Relaxed crystal structures

BaTeO4 (I41/a), relaxed in r2SCAN:
{"group": "I4_1/a", "origin": 2, "cell": {"a": 5.698, "c": 12.598}, "sites": [["Te", "4a", 0, 0.25, 0.125], ["Ba", "4b", 0, 0.25, 0.625], ["O", "16f", 0.1355, 0.0193, 0.2044]]}

MgSbAsO6 (P312), relaxed in r2SCAN:
{"group": "P312", "cell": {"a": 4.978, "c": 4.542}, "sites": [["Mg", "1a", 0, 0, 0], ["As", "1d", "1/3", "2/3", 0.5], ["Sb", "1f", "2/3", "1/3", 0.5], ["O", "6l", 0.3466, -0.0205, 0.2716]]}
